Relaxed structures from a DFT study of the aqueous cleavage of the Si-N bond of Si(NHSiH3)3-NH2 (a cluster model of silicon nitride) by water; 3 further explicit waters

They can include metastable forms and fragments. Learned potentials proposed many of the starting structures.

The reactants' complex (22 H, 4 N, 4 O and 4 Si atoms, singlet), relaxed in B3LYP-D4 in a continuum of water:
34
pbc="F F F"
Si -0.728 -2.866 -2.302
N 0.631 -1.996 -1.681
Si 0.599 -0.657 -0.596
N 0.652 0.791 -1.51
Si 0.693 0.931 -3.227
N -0.856 -0.761 0.318
Si -1.355 -1.962 1.451
N 1.965 -0.643 0.488
O -0.796 1.49 3.337
O 1.661 1.568 2.129
O -2.061 2.049 0.97
O 0.392 3.285 0.301
H -0.266 -3.697 -3.441
H -1.793 -1.943 -2.768
H -1.348 -3.768 -1.293
H 1.546 -2.327 -1.987
H 0.644 1.676 -0.99
H 1.894 0.29 -3.827
H -0.491 0.324 -3.89
H 0.723 2.379 -3.559
H 1.827 0.755 1.562
H -1.383 -1.444 2.847
H -0.385 -3.082 1.385
H -2.717 -2.479 1.156
H 2.876 -0.534 0.037
H 2.032 -1.434 1.133
H -0.974 0.577 3.611
H -2.867 2.569 1.108
H 2.475 1.724 2.629
H 0.123 1.473 2.972
H -1.716 1.85 1.876
H -1.4 0.107 0.34
H 0.924 2.787 0.959
H -0.522 2.966 0.462

The products' complex (22 H, 4 N, 4 O and 4 Si atoms, singlet), relaxed in B3LYP-D4 in a continuum of water:
34
pbc="F F F"
Si -0.994 -1.464 -3.006
N 0.183 -0.241 -2.711
Si 0.584 0.425 -1.164
N 0.913 2.109 -1.389
Si 2.029 3.04 -0.461
N 2.052 -0.197 -0.471
Si 2.225 -1.067 1.004
N -1.56 -2.128 0.95
O -1.29 -1.016 3.581
O -0.781 1.28 2.183
O -3.042 1.067 -0.609
O -0.612 0.063 -0.153
H -0.849 -2.614 -2.072
H -0.817 -1.961 -4.395
H -2.394 -0.982 -2.867
H 0.736 0.056 -3.514
H 0.3 2.63 -2.015
H 1.877 2.821 1.003
H 1.782 4.478 -0.746
H 3.45 2.746 -0.792
H 2.908 -0.085 -1.015
H 1.407 -2.31 1.046
H 3.653 -1.453 1.146
H 1.84 -0.268 2.197
H -2.533 -2.294 0.677
H -1.009 -2.968 0.749
H -1.511 -1.91 1.967
H -0.485 -1.307 4.034
H -0.674 0.853 1.278
H 0.084 1.671 2.375
H -2.123 0.702 -0.458
H -3.146 1.75 0.069
H -1.049 -0.149 3.162
H -1.156 -1.277 0.418

An intermediate (22 H, 4 N, 4 O and 4 Si atoms, singlet), relaxed in B3LYP-D4 in a continuum of water:
34
pbc="F F F"
Si 2.494 1.551 0.789
N 1.217 0.523 1.318
Si 0.357 -0.611 0.308
N 1.551 -0.582 -1.036
Si 1.275 -0.195 -2.681
N 0.433 -2.328 0.59
Si 1.241 -3.463 -0.426
N -1.122 -0.593 1.865
O -1.005 2.721 -0.828
O -2.964 2.548 1.08
O -3.514 0.054 0.05
O -0.857 -0.007 -0.697
H 3.75 0.84 0.43
H 2.815 2.452 1.932
H 2.135 2.418 -0.366
H 0.897 0.705 2.267
H -0.141 3.12 -0.643
H 0.252 -1.051 -3.342
H 0.856 1.215 -2.913
H 2.554 -0.394 -3.42
H -0.076 -2.743 1.367
H 2.72 -3.303 -0.466
H 0.762 -3.477 -1.833
H 0.965 -4.811 0.146
H -1.931 -1.182 1.652
H -0.748 -0.919 2.76
H -2.201 2.714 0.472
H 2.511 -0.843 -0.819
H -2.574 2.493 1.966
H -3.428 0.955 0.451
H -4.092 0.174 -0.719
H -1.803 -0.078 -0.433
H -0.84 1.745 -0.845
H -1.487 0.35 2.023

A reactant or product on its own (13 H, 3 N, 1 O and 4 Si atoms, singlet), relaxed in B3LYP-D4 in a continuum of water:
21
pbc="F F F"
O -1.642 1.956 1.097
Si -0.668 0.777 0.466
N 0.678 0.468 1.483
Si 1.317 -1.089 1.892
N -0.124 1.355 -1.051
Si 1.51 1.366 -1.62
N -1.495 -0.709 0.227
Si -1.572 -1.609 -1.249
H -2.091 1.777 1.937
H 1.152 1.27 1.901
H 2.598 -0.873 2.61
H 1.571 -1.911 0.683
H 0.411 -1.87 2.775
H -0.816 1.77 -1.677
H 2.138 0.027 -1.495
H 1.485 1.76 -3.05
H 2.373 2.328 -0.883
H -2.014 -1.101 1.014
H -2.256 -2.893 -0.956
H -2.333 -0.905 -2.315
H -0.219 -1.894 -1.79
